Relaxed crystal structures

ZrNbO4F (Cc), relaxed in r2SCAN:
{"group": "Cc", "cell": {"a": 12.994, "b": 5.005, "c": 5.687, "beta": 104.44}, "sites": [["Nb", "4a", 0.14, 0.2422, 0.238], ["Zr", "4a", 0.8548, 0.7734, 0.7125], ["O", "4a", 0.0051, 0.1109, 0.2265], ["O", "4a", 0.1168, 0.5411, 0.4746], ["F", "4a", 0.9006, 0.4228, 0.5432], ["O", "4a", 0.2989, 0.4139, 0.3665], ["O", "4a", 0.7076, 0.5546, 0.6105]]}

ZrNbO4F (P2221), relaxed in HSEsol:
{"group": "P222_1", "cell": {"a": 4.106, "b": 6.163, "c": 7.165}, "sites": [["Zr", "2c", 0, 0.4536, 0.25], ["Nb", "2a", 0.9049, 0, 0], ["O", "2a", 0.4801, 0, 0], ["O", "2c", 0, 0.11, 0.25], ["O", "4e", 0.0155, 0.3098, 0.5543], ["F", "2d", 0.5, 0.4366, 0.25]]}

ZrNbO4F (Cc), relaxed in HSEsol:
{"group": "Cc", "cell": {"a": 12.878, "b": 4.967, "c": 5.629, "beta": 104.4}, "sites": [["Nb", "4a", 0.14, 0.2426, 0.238], ["Zr", "4a", 0.8541, 0.7726, 0.7106], ["O", "4a", 0.0047, 0.1133, 0.224], ["O", "4a", 0.1176, 0.5393, 0.4749], ["F", "4a", 0.8999, 0.423, 0.5413], ["O", "4a", 0.2986, 0.4129, 0.364], ["O", "4a", 0.7071, 0.5542, 0.6054]]}

RbNbOI4 (C2), relaxed in r2SCAN:
{"group": "C2", "cell": {"a": 14.882, "b": 4.212, "c": 8.506, "beta": 106.97}, "sites": [["Rb", "2a", 0, 0, 0], ["Nb", "2b", 0, 0.5831, 0.5], ["O", "2b", 0, -0.0045, 0.5], ["I", "4c", 0.1374, 0.4963, 0.3412], ["I", "4c", 0.141, 0.4983, 0.7983]]}

RbNbSBr4 (C2), relaxed in r2SCAN:
{"group": "C2", "cell": {"a": 12.234, "b": 5.443, "c": 7.411, "beta": 111.15}, "sites": [["Rb", "2a", 0, 0, 0], ["Nb", "2b", 0, 0.5886, 0.5], ["S", "2b", 0, 0.9829, 0.5], ["Br", "4c", 0.1425, 0.4919, 0.332], ["Br", "4c", 0.1631, 0.4881, 0.8199]]}

Rb2Nb3Cl9 (C2/m), relaxed in r2SCAN:
{"group": "C2/m", "cell": {"a": 10.486, "b": 17.012, "c": 9.728, "beta": 116.07}, "sites": [["Rb", "8j", 0.1059, 0.16, 0.3166], ["Nb", "4i", 0.388, 0, 0.1312], ["Nb", "8j", 0.1336, 0.414, 0.1402], ["Cl", "4g", 0, 0.2964, 0], ["Cl", "4i", 0.1826, 0, 0.6704], ["Cl", "4i", 0.2481, 0, 0.2917], ["Cl", "8j", 0.0259, 0.3983, 0.3177], ["Cl", "8j", 0.1969, 0.1942, 0.6809], ["Cl", "8j", 0.2106, 0.1025, 0.9893]]}

RbNbSBr4 (P4/n), relaxed in r2SCAN:
{"group": "P4/n", "origin": 2, "cell": {"a": 10.043, "c": 5.085}, "sites": [["Rb", "2a", 0.25, 0.75, 0], ["Nb", "2c", 0.25, 0.25, 0.6116], ["S", "2c", 0.25, 0.25, 1.0322], ["Br", "8g", 0.4932, 0.3107, 0.5211]]}
